Relaxed structures: Pnma SrCO3(101) on P-1 HfZrO4(001) [baddeleyite (001)]

1 cell of SrCO3(101) on 2 of HfZrO4(001), with [010] along [100]; the film is strained by +1.1% and +0.2% in the plane and +0.8% along its normal. The learned potential PET-MAD placed the film on the substrate, for up to three pairs of terminations. DFT then relaxed up to 6 Å on each side of the interface, with the rest of the substrate held and the rest of the film rigid, and the same atoms of each slab alone.

The interface (16 C, 16 Hf, 112 O, 16 Sr and 16 Zr atoms), relaxed in r2SCAN+rVV10:
176
Lattice="5.1182 0 0 0.0249 10.3871 0 0 0 53.76" pbc="T T F"
O 2.811 3.72 6.701
O 2.823 8.914 6.701
O 5.106 1.075 7.044
O 5.119 6.268 7.044
Zr 1.569 5.01 7.597
Zr 1.582 10.203 7.597
Hf 3.939 2.479 7.878
Hf 3.952 7.673 7.878
O 0.357 3.677 8.36
O 0.369 8.871 8.36
O 2.361 1.356 8.767
O 2.374 6.55 8.767
O 2.75 3.999 9.271
O 2.763 9.192 9.271
O 4.689 1.725 9.808
O 4.702 6.919 9.808
Hf 1.266 2.856 10.182
Hf 1.278 8.049 10.182
Zr 3.507 0.26 10.564
Zr 3.519 5.453 10.564
O 0.067 4.308 10.928
O 0.08 9.502 10.928
O 1.918 1.36 11.523
O 1.931 6.553 11.523
O 2.393 3.861 11.833
O 2.406 9.055 11.833
O 4.216 0.894 12.519
O 4.229 6.088 12.519
Zr 0.838 4.999 12.794
Zr 0.851 10.193 12.794
Hf 3.048 2.41 13.222
Hf 3.06 7.604 13.222
O 4.775 3.48 13.499
O 4.788 8.674 13.499
O 1.483 1.296 14.203
O 1.496 6.489 14.203
O 1.979 3.943 14.419
O 1.992 9.136 14.419
O 3.805 1.758 15.122
O 3.818 6.952 15.122
Hf 0.415 2.828 15.399
Hf 0.427 8.021 15.399
Zr 2.624 0.239 15.827
Zr 2.637 5.433 15.827
O 4.364 4.344 16.103
O 4.377 9.538 16.103
O 1.045 1.368 16.815
O 1.057 6.561 16.815
O 1.555 3.859 17.031
O 1.568 9.053 17.031
O 3.354 0.883 17.743
O 3.366 6.077 17.743
Zr 5.094 4.988 18.018
Zr 5.106 10.182 18.018
Hf 2.185 2.399 18.446
Hf 2.198 7.593 18.446
O 3.913 3.469 18.723
O 3.925 8.663 18.723
O 0.621 1.284 19.427
O 0.633 6.478 19.427
O 1.117 3.932 19.643
O 1.129 9.125 19.643
O 2.943 1.747 20.346
O 2.955 6.941 20.346
Hf 4.67 2.817 20.623
Hf 4.683 8.01 20.623
Zr 1.762 0.228 21.051
Zr 1.774 5.422 21.051
O 3.502 4.333 21.326
O 3.514 9.526 21.326
O 0.192 1.35 22.019
O 0.202 6.546 22.029
O 0.687 3.848 22.283
O 0.693 9.038 22.325
O 2.502 0.866 22.936
O 2.512 6.079 22.964
Zr 4.236 4.984 23.257
Zr 4.222 10.15 23.276
Hf 1.308 2.344 23.647
Hf 1.33 7.556 23.693
O 3.063 3.42 23.862
O 3.064 8.641 23.99
O 4.922 1.214 24.583
O 4.941 6.439 24.621
O 0.285 3.922 24.97
O 0.279 9.101 25.098
O 2.168 1.553 25.514
O 2.18 6.799 25.579
Hf 3.763 2.751 25.738
Hf 3.774 7.994 25.923
Zr 1.009 5.407 26.316
Zr 0.977 0.211 26.401
O 2.749 4.211 26.59
O 2.716 9.458 26.738
O 4.966 1.865 27.085
O 4.848 6.846 27.202
O 0.406 9.9 28.429
O 0.952 4.849 28.493
Sr 4.477 2.859 29.15
C 2.001 4.339 29.106
O 3.076 4.978 29.213
C 4.692 10.025 29.417
O 3.755 0.526 29.478
O 1.877 3.167 29.637
Sr 4.75 6.814 29.655
O 4.815 9.201 30.416
O 2.206 7.373 30.532
C 2.194 6.362 31.325
Sr 2.28 9.754 31.323
O 4.676 2.885 31.601
O 1.073 5.766 31.589
O 3.28 5.901 31.823
C 4.714 1.735 32.18
Sr 2.167 3.446 32.233
O 0.733 1.176 32.411
O 3.623 1.189 32.585
O 1.111 8.501 33.38
O 3.342 8.522 33.418
Sr 4.788 6.306 33.743
C 2.225 8.018 33.818
O 0.768 3.867 34.258
O 3.643 3.872 34.261
O 2.219 7.003 34.606
Sr 4.783 10.328 34.577
C 4.764 3.384 34.676
O 2.203 0.344 35.277
O 4.764 2.455 35.566
O 4.775 6.177 36.23
C 2.225 9.801 36.164
Sr 2.206 2.862 36.266
O 1.102 9.317 36.581
O 3.346 9.313 36.579
C 4.773 5.188 37.043
Sr 2.215 6.888 37.085
O 0.778 4.712 37.471
O 3.647 4.716 37.471
O 1.076 1.524 38.248
O 3.324 1.525 38.245
Sr 4.783 9.738 38.629
C 2.2 1.048 38.672
O 0.777 7.306 39.132
O 3.651 7.311 39.135
O 2.202 0.054 39.48
Sr 4.767 3.38 39.45
C 4.772 6.823 39.55
O 2.211 3.783 40.15
O 4.772 5.894 40.44
C 2.208 2.853 41.038
Sr 2.214 6.301 41.14
O 4.783 9.616 41.104
O 1.086 2.369 41.454
O 3.33 2.365 41.453
C 4.781 8.627 41.916
Sr 2.223 10.327 41.959
O 0.778 8.142 42.344
O 3.664 8.145 42.344
O 1.092 5.039 43.163
O 3.32 5.042 43.169
Sr 4.765 2.848 43.496
C 2.205 4.504 43.513
O 0.75 0.447 44.016
O 3.646 0.452 44.017
O 2.205 3.381 44.151
C 4.781 10.308 44.401
Sr 4.775 6.828 44.461
O 4.78 9.31 45.205
O 2.216 7.441 45.419
Sr 2.224 9.877 45.906
C 2.216 6.263 45.982
O 4.765 2.891 46.085
O 1.105 5.675 46.219
O 3.325 5.677 46.226
Sr 2.206 3.384 46.576
C 4.764 1.751 46.726
O 0.772 1.231 47.034
O 3.637 1.23 47.032

The strained slab of Pnma SrCO3(101) alone (16 C, 48 O and 16 Sr atoms), relaxed in r2SCAN+rVV10:
80
Lattice="5.1182 0 0 0.0249 10.3871 0 0 0 32" pbc="T T F"
O 1.084 4.991 6.835
O 3.339 4.991 6.838
C 2.211 4.468 7.141
Sr 4.769 2.824 7.268
O 0.754 0.532 7.632
O 3.65 0.537 7.63
O 2.21 3.323 7.776
C 4.784 10.338 7.886
Sr 4.776 6.733 7.955
O 4.781 9.171 8.471
O 2.219 7.299 8.662
Sr 2.227 9.779 9.398
C 2.218 6.3 9.467
O 4.768 2.837 9.695
O 1.104 5.774 9.849
O 3.33 5.772 9.851
C 4.767 1.716 10.338
Sr 2.21 3.372 10.357
O 0.763 1.179 10.687
O 3.652 1.18 10.685
O 1.103 8.469 11.526
O 3.339 8.469 11.527
Sr 4.776 6.273 11.912
C 2.221 7.984 11.945
O 0.77 3.835 12.397
O 3.644 3.84 12.401
O 2.22 6.971 12.745
Sr 4.785 10.297 12.716
C 4.766 3.352 12.816
O 2.204 0.313 13.416
O 4.765 2.423 13.705
C 2.227 9.769 14.303
Sr 2.207 2.831 14.405
O 4.776 6.146 14.37
O 1.104 9.285 14.72
O 3.348 9.281 14.718
C 4.774 5.156 15.182
Sr 2.216 6.857 15.224
O 0.779 4.68 15.61
O 3.649 4.684 15.61
O 1.077 1.493 16.387
O 3.325 1.494 16.385
C 2.202 1.016 16.811
Sr 4.784 9.706 16.768
O 0.778 7.274 17.271
O 3.652 7.279 17.274
O 2.204 0.023 17.619
Sr 4.768 3.348 17.589
C 4.774 6.791 17.689
O 2.212 3.752 18.289
O 4.773 5.862 18.579
C 2.21 2.821 19.177
O 4.785 9.584 19.243
Sr 2.216 6.269 19.279
O 1.087 2.337 19.594
O 3.331 2.333 19.592
C 4.782 8.595 20.056
Sr 2.225 10.296 20.098
O 0.779 8.11 20.484
O 3.665 8.114 20.483
O 1.094 5.008 21.302
O 3.321 5.01 21.308
Sr 4.766 2.816 21.635
C 2.207 4.473 21.652
O 0.751 0.415 22.155
O 3.648 0.42 22.156
O 2.207 3.349 22.29
C 4.782 10.277 22.54
Sr 4.776 6.796 22.601
O 4.781 9.278 23.344
O 2.218 7.409 23.558
Sr 2.226 9.845 24.045
C 2.217 6.232 24.121
O 4.766 2.86 24.224
O 1.107 5.644 24.358
O 3.326 5.645 24.365
Sr 2.208 3.352 24.715
C 4.766 1.72 24.865
O 0.774 1.199 25.173
O 3.639 1.198 25.171

The interface (16 C, 16 Hf, 112 O, 16 Sr and 16 Zr atoms), relaxed in r2SCAN+rVV10:
176
Lattice="5.1182 0 0 0.0249 10.3871 0 0 0 53.76" pbc="T T F"
O 3.239 4.133 6.854
O 3.251 9.326 6.854
O 0.469 1.612 7.174
O 0.481 6.806 7.174
Hf 2.005 2.866 7.778
Hf 2.018 8.06 7.778
Zr 4.379 0.219 7.982
Zr 4.391 5.413 7.982
O 0.769 4.178 8.518
O 0.782 9.371 8.518
O 2.803 1.336 8.914
O 2.816 6.529 8.914
O 3.156 3.843 9.436
O 3.169 9.036 9.436
O 5.11 0.973 9.953
O 5.123 6.166 9.953
Zr 1.675 5.004 10.347
Zr 1.688 10.198 10.347
Hf 3.931 2.415 10.73
Hf 3.944 7.608 10.73
O 0.477 3.546 11.094
O 0.489 8.74 11.094
O 2.356 1.329 11.68
O 2.368 6.522 11.68
O 2.816 3.974 11.997
O 2.829 9.168 11.997
O 4.668 1.769 12.668
O 4.68 6.963 12.668
Hf 1.277 2.839 12.945
Hf 1.289 8.033 12.945
Zr 3.487 0.25 13.373
Zr 3.499 5.444 13.373
O 0.108 4.355 13.649
O 0.121 9.549 13.649
O 1.907 1.379 14.361
O 1.92 6.573 14.361
O 2.418 3.871 14.577
O 2.43 9.064 14.577
O 4.216 0.894 15.289
O 4.229 6.088 15.289
Zr 0.838 4.999 15.564
Zr 0.851 10.193 15.564
Hf 3.048 2.41 15.992
Hf 3.06 7.604 15.992
O 4.775 3.48 16.269
O 4.788 8.674 16.269
O 1.483 1.296 16.973
O 1.496 6.489 16.973
O 1.979 3.943 17.189
O 1.992 9.136 17.189
O 3.805 1.758 17.892
O 3.818 6.952 17.892
Hf 0.415 2.828 18.169
Hf 0.427 8.021 18.169
Zr 2.624 0.239 18.597
Zr 2.637 5.433 18.597
O 4.364 4.344 18.872
O 4.377 9.538 18.872
O 1.045 1.368 19.585
O 1.057 6.561 19.585
O 1.555 3.859 19.801
O 1.568 9.053 19.801
O 3.354 0.883 20.513
O 3.366 6.077 20.513
Zr 5.094 4.988 20.788
Zr 5.106 10.182 20.788
Hf 2.185 2.399 21.216
Hf 2.198 7.593 21.216
O 3.913 3.469 21.493
O 3.925 8.663 21.493
O 0.637 1.273 22.182
O 0.64 6.472 22.186
O 1.106 3.933 22.44
O 1.126 9.112 22.471
O 2.976 1.693 23.064
O 2.981 6.895 23.078
Hf 4.651 2.827 23.402
Hf 4.666 7.993 23.431
Zr 1.802 0.225 23.817
Zr 1.759 5.441 23.837
O 3.408 4.253 24.179
O 3.514 9.484 24.166
O 0.274 1.362 24.754
O 0.251 6.557 24.778
O 0.596 3.852 25.069
O 0.72 9.046 25.203
O 2.737 1.118 25.643
O 2.694 6.31 25.674
Zr 4.169 4.964 26.098
Zr 4.236 10.187 26.116
Hf 1.344 2.329 26.339
Hf 1.439 7.587 26.479
O 2.575 3.894 26.894
O 3.104 8.811 26.923
O 0.48 0.735 27.325
O 0.258 6.07 27.309
O 4.951 3.231 27.675
O 0.945 8.368 28.488
O 3.237 2.005 28.562
C 4.012 2.993 28.601
Sr 1.477 4.701 28.904
O 2.459 6.907 29.269
Sr 1.444 0.314 29.515
O 3.985 3.873 29.542
C 1.617 7.855 29.462
O 3.997 10.181 30.381
O 1.46 8.357 30.64
C 3.988 0.839 31.125
Sr 3.969 7.827 31.288
O 5.115 1.411 31.409
O 1.442 4.341 31.377
O 2.892 1.35 31.564
C 1.431 5.451 32.027
Sr 3.973 3.737 32.052
O 0.303 6.004 32.318
O 2.536 5.97 32.433
O 2.875 9.073 33.275
O 5.107 9.095 33.263
Sr 1.405 0.919 33.57
C 3.987 9.581 33.68
O 2.534 3.348 34.104
O 0.29 3.353 34.101
O 3.958 0.217 34.449
Sr 1.418 7.278 34.419
C 1.413 3.836 34.519
O 3.974 6.875 35.119
O 1.413 4.765 35.409
C 3.977 7.806 36.007
O 1.402 1.042 36.073
Sr 3.971 4.357 36.109
O 2.855 8.294 36.422
O 5.099 8.29 36.424
Sr 3.962 0.331 36.928
C 1.404 2.031 36.886
O 0.281 2.508 37.313
O 2.53 2.504 37.314
O 2.853 5.694 38.088
O 5.101 5.695 38.091
C 3.977 6.172 38.515
Sr 1.419 7.869 38.472
O 0.307 10.301 38.974
O 2.551 10.296 38.978
Sr 1.41 3.84 39.293
O 3.975 7.165 39.323
C 1.405 0.397 39.393
O 3.966 3.436 39.993
O 1.405 1.326 40.282
C 3.968 4.367 40.88
O 1.419 7.991 40.947
Sr 3.963 0.918 40.983
O 2.847 4.855 41.295
O 5.091 4.851 41.297
Sr 3.978 7.279 41.801
C 1.421 8.98 41.759
O 0.305 9.465 42.187
O 2.538 9.461 42.187
O 2.857 2.178 43.012
O 5.085 2.18 43.006
Sr 1.412 4.372 43.339
C 3.971 2.715 43.356
O 0.309 6.773 43.859
O 2.53 6.768 43.86
O 3.971 3.839 43.993
C 1.421 7.298 44.244
Sr 1.402 0.392 44.304
O 1.422 8.297 45.048
O 3.985 10.166 45.261
Sr 3.977 7.73 45.748
C 3.961 0.956 45.825
O 1.412 4.328 45.928
O 2.852 1.543 46.069
O 5.071 1.544 46.061
Sr 3.971 3.836 46.419
C 1.413 5.468 46.569
O 0.286 5.989 46.877
O 2.539 5.99 46.875
